Relaxed structures: amorphous Al65Ti19Hf16 oxide

A learned potential made each cell by melting and quenching, and DFT then relaxed it at 0 K.

A cell of the glass, with its volume free (Al24Hf6O62Ti7), relaxed in r2SCAN+rVV10:
99
Lattice="10.2205 0 0 0 10.2205 0 0 0 10.2205" pbc="T T T"
Al 7.585 9.569 0.089
Al 10.181 8.375 0.232
O 9.544 6.695 0.433
O 0.626 0.708 0.63
O 4.247 1.307 0.728
O 2.922 9.531 0.672
O 7.986 4.507 0.955
O 6.028 9.409 1.016
O 3.758 4.36 1.098
O 1.097 4.996 1.112
O 5.959 5.898 1.183
O 2.013 2.571 1.347
O 8.727 9.026 1.321
Ti 4.849 2.806 1.457
Al 4.218 6.225 1.537
O 1.086 7.944 1.691
Al 0.13 6.431 2.054
O 4.128 7.904 2.17
Al 0.774 1.555 2.271
Al 7.443 5.356 2.425
Al 2.48 8.859 2.412
O 6.298 2.409 2.546
Ti 2.098 4.135 2.48
O 9.201 1.368 2.626
Al 5.536 8.97 2.734
Al 8.548 9.929 2.755
O 8.765 6.455 3.006
O 1.442 0.1 3.173
Al 7.949 2.456 3.246
O 3.355 5.561 3.156
O 4.003 3.004 3.251
O 6.929 0.009 3.415
O 8.402 4.09 3.414
O 1.087 2.918 3.509
O 0.899 5.559 3.536
O 4.333 10.083 3.599
O 6.07 5.25 3.694
O 6.402 7.964 3.91
O 2.399 8.194 4.139
O 9.158 9.171 4.217
Ti 4.542 4.429 4.348
Hf 5.465 1.428 4.552
Al 0.441 9.968 4.648
Hf 9.255 5.352 4.787
O 7.491 2.021 4.904
Hf 2.264 6.374 4.968
Al 6.241 6.628 5.002
Al 7.41 9.287 5.073
Ti 3.276 9.651 5.227
Al 0.983 2.953 5.277
O 0.133 1.333 5.361
O 2.642 4.208 5.37
O 4.543 6.088 5.502
O 5.067 3.253 5.706
O 3.683 1.199 5.788
O 9.682 3.684 5.847
O 7.568 5.696 5.835
O 0.426 6.455 5.843
O 6.006 0.04 5.853
O 1.491 9.644 6.064
O 6.991 7.972 6.29
O 4.112 8.539 6.252
Ti 8.616 1.922 6.461
O 8.426 10.089 6.492
O 1.773 2.477 6.803
Ti 3.475 3.054 6.878
O 2.505 6.765 7.037
Al 1.124 0.841 7.137
Al 4.172 6.256 7.264
Al 7.468 6.525 7.471
Hf 5.608 9.074 7.53
O 7.396 2.452 7.633
Al 0.767 6.818 7.649
O 9.168 7.284 7.706
Al 8.695 8.978 7.825
O 9.853 1.423 7.873
O 3.785 4.644 7.905
O 5.689 6.756 7.907
O 2.043 0.383 8.579
O 0.869 5.242 8.554
O 7.702 5.253 8.733
O 5.487 0.601 8.772
O 7.194 8.735 8.793
O 2.951 2.699 9.019
O 4.223 8.701 8.978
Al 6.593 1.94 9.088
O 1.165 7.932 9.078
O 9.44 9.582 9.289
Al 9.581 1.275 9.64
Hf 2.482 4.559 9.615
Al 2.765 8.097 9.707
Hf 9.463 4.843 9.781
O 9.965 2.986 9.924
O 5.853 3.295 10.007
O 7.814 1.126 10.082
Ti 2.335 1.205 10.112
Al 6.625 4.9 10.096
O 3.274 6.458 10.185
Al 4.693 9.934 10.205

A cell of the glass, with its volume free (Al24Hf6O62Ti7), relaxed in r2SCAN+rVV10:
99
Lattice="10.1782 0 0 0 10.1782 0 0 0 10.1782" pbc="T T T"
Ti 0.769 1.76 0.116
O 10.153 3.53 0.098
Al 2.643 9.267 0.063
Al 7.609 1.529 0.193
Hf 4.178 2.171 0.217
O 3.795 6.253 0.32
Al 6.136 9.488 0.498
O 6.824 7.703 0.617
O 0.626 9.08 0.623
O 5.855 1.227 0.66
Ti 5.364 5.133 0.727
Al 8.699 4.461 0.798
O 2.297 3.117 1.005
Ti 1.279 4.643 1.02
O 1.348 6.636 1.26
O 7.996 2.887 1.351
O 7.913 10.172 1.415
O 4.989 3.633 1.679
O 7.31 5.253 1.738
O 3.139 8.765 1.728
O 0.339 1.158 1.923
Al 9.602 9.65 1.854
Ti 3.202 6.846 2.022
Al 7.617 7.016 2.048
O 9.916 4.886 2.136
O 3.728 1.454 2.303
O 5.67 9.503 2.318
O 9.266 7.749 2.392
O 4.792 6.113 2.556
O 2.302 5.056 2.686
Al 4.027 9.98 2.686
Al 7.678 3.413 3.025
Hf 3.389 3.328 3.051
Ti 7.027 0.316 3.212
Hf 0.448 6.458 3.287
O 8.94 0.024 3.601
O 6.874 7.109 3.587
O 6.606 2.044 3.662
O 2.251 7.366 3.667
Ti 0.415 1.623 3.755
O 1.782 2.674 4.022
O 9.137 2.919 3.988
Al 5.712 5.682 4.043
O 6.98 4.453 4.29
O 3.716 9.724 4.357
O 1.058 10.131 4.389
O 4.575 4.095 4.457
Al 2.17 8.781 4.724
O 9.668 5.591 4.771
O 6.767 9.657 4.795
Al 6.729 7.936 5.111
Al 6.023 3.156 5.166
O 5.53 6.695 5.54
O 0.586 7.986 5.463
Hf 9.365 9.564 5.502
O 10.083 1.593 5.843
Al 9.116 3.096 5.776
O 5.078 1.805 5.933
O 8.305 7.797 5.893
Al 3.929 0.184 6.015
O 7.448 2.806 6.365
Ti 9.293 6.215 6.406
O 2.788 8.895 6.408
O 2.775 1.447 6.563
O 9.921 4.219 6.91
O 8.174 0.158 6.979
O 5.445 4.2 7.015
Al 1.14 1.186 7.066
Al 3.947 2.846 7.114
O 5.154 9.648 7.083
O 7.687 5.519 7.163
Al 5.689 6.046 7.173
Al 1.408 8.241 7.234
O 0.384 9.762 7.447
Hf 6.435 1.094 7.508
O 2.767 4.151 7.479
O 0.418 6.785 7.638
Al 7.029 4.007 7.95
O 4.092 6.631 7.864
Al 1.071 4.029 8.042
O 6.36 7.502 8.068
Al 4.781 8.309 8.215
O 4.666 1.864 8.438
O 1.041 2.298 8.399
Al 8.81 9.858 8.572
Al 3.323 5.374 8.829
O 7.308 2.547 8.867
O 2.074 8.192 8.929
O 8.849 8.182 9.025
O 7.07 10.147 9.184
O 1.553 5.259 9.335
Al 7.522 6.909 9.285
O 6.567 5.226 9.363
O 4.32 4.106 9.608
O 9.352 0.982 9.698
Hf 0.362 7.296 9.741
O 4.509 9.109 9.769
O 8.972 5.925 9.972
O 2.471 0.847 10.062

A cell of the glass, with its volume free (Al24Hf6O62Ti7), relaxed in r2SCAN+rVV10:
99
Lattice="10.2994 0 0 0 10.2994 0 0 0 10.2994" pbc="T T T"
Al 6.508 6.848 0.044
O 9.861 9.56 0.001
O 5.933 1.303 0.222
Al 8.187 9.084 0.268
O 6.302 8.737 0.397
O 4.61 6.752 0.452
O 8.333 7.329 0.515
Al 7.542 1.604 0.725
Al 4.561 2.256 0.722
O 4.33 4.061 0.738
O 8.958 4.682 0.732
Al 9.73 6.271 0.734
O 0.339 2.574 1.088
Ti 1.131 9.291 1.052
O 6.519 5.509 1.258
O 7.823 0.059 1.522
O 2.439 8.063 1.512
O 1.99 0.457 1.652
Al 4.833 5.43 1.839
Al 7.732 4.544 2.036
O 7.632 2.734 2.073
Al 6.245 9.437 2.217
O 4.401 1.95 2.4
O 10.205 6.292 2.437
O 10.047 8.888 2.406
O 4.412 9.511 2.465
Al 0.419 2.512 2.751
Ti 3.242 0.802 3.016
O 4.329 6.66 3.129
O 6.967 7.958 3.06
Al 7.898 1.533 3.428
O 5.421 4.506 3.423
O 9.654 1.232 3.489
O 2.01 2.306 3.52
Hf 8.877 7.456 3.542
O 6.552 0.405 3.569
O 7.884 5.463 3.596
O 0.071 3.955 3.761
Hf 3.328 8.269 3.807
Al 0.067 9.948 3.772
Al 0.845 5.685 3.875
O 1.569 7.305 4.193
O 1.764 9.949 4.156
Hf 5.964 6.487 4.457
O 7.707 2.851 4.599
Al 6.007 3.468 4.689
O 3.915 0.301 4.782
O 2.223 4.971 4.835
O 9.555 8.851 4.863
O 5.153 8.418 4.984
Al 5.698 10.257 5.05
Ti 1.693 3.184 5.115
O 9.804 6.204 5.073
Hf 8.758 4.42 5.401
O 5.434 2.069 5.586
O 7.408 7.228 5.733
O 6.497 4.846 5.761
Al 2.423 0.084 5.939
O 2.87 8.493 5.951
O 7.184 10.006 6.021
O 1.465 1.636 6.08
Hf 0.702 7.828 6.067
O 0.144 3.658 6.214
O 4.403 6.206 6.225
O 3.251 3.42 6.404
Al 2.927 5.22 6.553
O 1.065 9.625 6.902
O 1.376 6.193 7.027
Ti 4.303 7.893 7.008
Ti 7.527 8.568 6.978
Ti 4.608 2.182 7.193
O 3.52 0.66 7.363
O 9.262 1.38 7.393
O 7.952 3.811 7.375
Al 0.469 2.406 7.49
O 9.358 8.255 7.454
Al 6.545 4.922 7.606
O 5.729 8.828 7.784
O 6.165 1.36 8.001
Al 7.792 2.13 7.99
O 5.251 3.841 8.165
O 2.831 4.958 8.449
Hf 10.044 10.024 8.365
O 3.443 7.588 8.514
Al 1.152 5.436 8.619
O 6.67 6.297 8.65
O 1.13 1.283 8.719
O 0.323 3.841 8.729
O 7.801 9.806 8.923
Al 2.758 0.603 9.057
Al 5.947 10.136 9.158
Al 3.928 4.029 9.325
O 3.578 2.235 9.5
O 1.899 9.344 9.618
O 8.377 2.321 9.688
O 4.215 9.949 9.718
O 0.686 6.429 9.91
Al 9.761 3.354 10.179
Ti 3.58 8.237 10.256

A cell of the glass, with its volume free (Al24Hf6O62Ti7), relaxed in r2SCAN+rVV10:
99
Lattice="10.3647 0 0 0 10.3647 0 0 0 10.3647" pbc="T T T"
O 9.221 8.942 0.022
Al 4.363 4.682 0.077
Al 8.99 5.091 0.279
O 7.649 6.107 0.732
O 3.227 5.961 0.819
Ti 5.701 9.576 0.823
O 2.364 0.573 0.901
O 1.59 8.091 1.03
O 5.893 7.742 1.136
Al 10.217 7.909 1.085
Al 8.847 10.359 1.164
O 7.563 2.845 1.335
O 3.875 3.305 1.524
Al 5.85 3.195 1.613
O 7.14 10.163 1.617
Al 2.837 9.17 1.677
O 9.667 4.363 1.758
O 9.669 1.347 2.023
O 5.561 4.951 2.036
Al 1.955 6.558 2.022
O 4.383 10.037 2.133
Al 6.69 6.412 2.209
Al 8.967 2.876 2.35
O 9.913 9.369 2.361
O 0.151 6.736 2.452
Hf 3.456 1.541 2.674
O 5.572 1.929 2.757
Al 3.873 4.636 2.818
O 2.135 5.041 2.997
O 3.12 7.768 2.987
Al 9.616 5.422 3.215
O 2.071 9.997 3.242
Ti 0.325 0.397 3.327
O 1.509 2.081 3.361
O 7.95 5.903 3.473
O 6.218 7.567 3.57
Al 4.561 7.368 3.941
O 9.043 3.209 4.037
O 3.695 3.319 4.106
O 4.4 5.68 4.22
Al 5.989 1.429 4.365
Al 2.565 8.914 4.545
O 4.279 0.859 4.573
Hf 1.679 3.78 4.589
O 0.146 5.29 4.784
Al 7.337 7.015 4.829
O 7.343 0.441 4.867
O 10.07 0.037 5.039
O 8.958 7.773 5.108
O 6.433 2.969 5.187
O 1.573 7.704 5.3
O 4.156 8.433 5.268
Al 8.208 3.007 5.552
Al 0.064 6.882 5.565
Hf 4.841 4.329 5.723
Ti 8.32 9.563 5.721
O 6.427 5.861 5.855
O 1.631 2.197 6.059
O 6.824 8.444 6.106
O 2.215 9.998 6.06
O 2.721 4.614 6.195
Ti 3.627 0.938 6.302
O 9.219 2.058 6.665
Al 5.2 8.741 6.729
O 4.206 2.645 6.784
O 8.493 4.338 6.759
O 4.981 0.084 7.04
Hf 0.45 0.722 7.031
O 0.225 7.168 7.3
Hf 2.117 8.163 7.311
Ti 7.094 5.294 7.487
O 8.982 9.855 7.452
O 5.604 4.315 7.655
Hf 2.204 3.332 7.792
Al 9.586 3.337 7.942
O 4.088 7.988 7.867
O 0.555 4.554 8.067
O 2.99 1.373 8.249
O 6.692 1.975 8.352
O 0.534 2.135 8.455
O 7.659 6.596 8.525
O 1.491 9.674 8.457
Ti 5.002 2.325 8.65
Al 0.568 6.176 8.694
O 2.205 6.745 8.806
Al 8.239 9.689 9.087
O 3.49 3.778 9.196
O 8.628 3.806 9.416
O 6.661 8.926 9.391
O 5.148 6.138 9.603
Ti 3.014 0.144 9.655
Al 3.684 7.15 9.685
O 4.777 0.809 9.948
Al 7.509 2.456 9.9
Al 6.651 7.132 9.909
O 8.399 0.892 9.957
O 5.779 3.379 10.18
O 10.145 6.347 10.214
O 3.714 8.824 10.351

A cell of the glass, with its volume free (Al24Hf6O62Ti7), relaxed in r2SCAN+rVV10:
99
Lattice="10.35 0 0 0 10.35 0 0 0 10.35" pbc="T T T"
O 7.094 7.303 0.209
O 1.872 1.613 0.34
O 7.121 2.213 0.252
O 9.496 1.725 0.395
Hf 5.476 3.339 0.378
Ti 0.36 3.055 0.524
O 8.052 9.662 0.715
O 4.573 1.506 0.823
O 5.259 9.465 1.107
Al 6.758 8.596 1.317
Al 2.78 8.931 1.435
O 3.869 3.775 1.64
Al 3.267 5.837 1.638
Al 9.775 9.448 1.619
O 1.115 8.741 1.918
Hf 8.174 1.927 2.038
Ti 2.798 2.011 1.985
O 1.52 3.358 2.02
O 9.533 3.676 2.067
O 3.6 7.585 2.114
O 1.499 5.904 2.233
O 3.102 0.037 2.374
O 6.506 3.609 2.373
Ti 5.117 0.266 2.676
O 9.64 0.572 2.716
O 9.31 7.943 2.659
O 6.841 0.556 2.752
O 6.504 7.719 2.842
Al 0.531 4.558 2.995
Al 0.749 7.403 3.005
Al 4.823 3.896 3.125
O 4.404 5.634 3.143
O 4.499 1.998 3.408
Al 4.794 7.459 3.477
O 1.872 1.496 3.629
Al 8.005 7.191 3.575
O 8.141 5.459 3.887
O 4.629 9.313 3.951
Al 7.308 3.935 4.116
O 8.243 2.381 4.151
O 0.227 6.176 4.341
Hf 0.006 1.666 4.368
O 1.817 8.173 4.375
O 0.569 3.678 4.538
Hf 2.622 10.094 4.54
O 5.611 3.936 4.732
O 3.285 3.773 4.899
Al 4.485 2.429 5.202
O 4.907 6.892 5.223
O 8.043 7.53 5.304
O 0.869 0.183 5.485
Al 4.239 5.229 5.472
Al 1.319 7.033 5.592
O 3.533 1.054 5.797
Hf 9.069 5.701 5.838
Al 1.682 4.172 5.884
O 7.746 4.029 5.957
O 2.526 5.841 6.006
O 5.826 1.596 6.143
O 8.66 10.32 6.054
O 9.857 2.12 6.331
Hf 7.864 1.88 6.426
Al 7.819 8.86 6.399
O 6.108 9.174 6.539
O 10.27 7.329 6.594
Al 4.882 7.918 6.627
O 3.583 9.1 6.626
O 0.223 4.768 6.933
Ti 4.708 0.228 7.063
Al 10.347 0.512 7.058
O 4.995 4.839 7.092
O 2.438 3.232 7.152
Al 6.732 4.458 7.477
O 7.848 5.91 7.561
O 0.642 9.377 7.914
O 7.259 2.911 8.087
O 5.184 7.122 8.209
Al 10.063 7.918 8.246
O 8.245 8.474 8.22
O 1.05 1.378 8.329
O 8.623 0.886 8.391
O 3.789 0.93 8.541
Ti 2.568 2.601 8.724
Al 0.192 4.947 8.718
Al 4.469 5.337 8.832
Ti 6.878 6.801 8.927
O 6.028 10.169 8.968
O 4.194 3.511 9.206
O 0.03 6.58 9.24
O 6.246 5.004 9.337
Al 7.771 9.941 9.283
Al 8.409 2.413 9.371
Ti 1.408 10.27 9.437
O 9.393 3.87 9.526
O 1.479 3.976 9.545
Al 4.605 0.083 10.015
O 3.004 9.461 10.125
O 3.748 5.887 10.309
O 0.027 9.635 10.28

A cell of the glass, with its volume free (Al24Hf6O62Ti7), relaxed in r2SCAN+rVV10:
99
Lattice="10.2065 0 0 0 10.2065 0 0 0 10.2065" pbc="T T T"
O 1.201 8.969 0.255
O 3.693 10.081 0.346
Ti 5.277 8.734 0.39
O 0.203 3.87 0.523
O 2.964 4.639 0.584
Al 1.27 5.253 0.55
O 9.52 7.417 0.713
O 5.01 2.633 0.754
O 3.994 7.129 0.764
Al 6.768 2.773 1.042
O 0.014 1.175 1.052
O 2.579 1.975 1.174
O 6.626 7.441 1.22
O 7.46 4.264 1.744
O 1.519 6.448 1.787
Al 0.846 8.088 1.823
O 8.181 9.637 1.768
Ti 6.222 5.721 1.909
Al 0.966 2.434 2.009
Ti 8.334 7.853 1.997
O 5.321 9.697 2.042
O 7.291 1.575 2.165
Hf 3.683 3.433 2.19
Al 9.001 1.013 2.273
Al 3.14 6.998 2.406
Hf 3.341 0.215 2.459
O 2.426 8.628 2.606
O 5.057 4.68 2.798
Al 6.786 10.194 2.847
O 9.547 2.745 2.872
O 1.83 3.719 3.075
O 9.851 8.105 3.146
O 1.562 0.996 3.217
O 7.699 6.105 3.222
O 4.773 7.055 3.213
O 4.11 1.932 3.437
Ti 8.575 4.168 3.472
O 9.305 0.359 3.946
O 7.279 8.598 3.924
O 2.586 6.06 4.062
O 6.577 0.65 4.541
O 7.434 3.238 4.483
Al 1.529 4.703 4.578
O 4.243 9.872 4.556
O 9.937 4.787 4.703
Al 9.315 8.869 4.733
Ti 4.22 6.46 4.846
Al 7.333 6.846 4.819
Al 1.052 0.707 4.858
Al 4.097 1.374 5.132
Al 5.865 9.276 5.07
O 0.824 9.196 5.351
Hf 8.27 1.42 5.461
O 5.793 7.452 5.493
O 8.83 7.357 5.564
O 4.873 4.987 5.655
O 0.054 1.889 5.805
O 2.471 1.252 5.893
Al 6.375 3.815 5.927
O 7.447 5.321 5.909
O 4.905 2.614 6.069
O 2.315 4.114 6.176
O 3.419 7.659 6.188
O 8.459 9.824 6.322
Al 1.677 8.077 6.396
O 1.037 6.422 6.471
Hf 9.271 5.701 6.774
O 7.444 2.484 6.909
O 5.904 9.402 6.914
Al 4.03 3.986 7.025
Hf 1.387 2.349 7.343
Ti 4.954 7.915 7.348
O 0.405 4.221 7.799
Al 1.781 5.437 7.758
O 5.785 4.078 7.853
Hf 7.834 8.83 8.004
O 3.557 5.546 8.136
O 6.401 7.013 8.109
O 9.115 7.269 8.103
O 1.495 8.531 8.06
O 3.132 2.989 8.333
Al 6.487 2.459 8.355
O 8.342 4.861 8.542
O 10.023 1.979 8.644
O 5.182 1.369 8.721
Al 6.684 5.372 8.709
O 4.077 8.438 8.832
O 1.998 0.783 8.873
O 9.346 9.537 9.078
Al 9.352 3.524 9.263
O 1.186 6.235 9.289
Al 0.18 7.867 9.255
Al 2.557 9.286 9.299
Al 0.263 0.559 9.641
O 6.57 9.309 9.57
Ti 3.741 1.75 9.663
O 7.613 2.69 9.704
Al 3.998 5.722 9.879
O 5.722 5.289 10.2
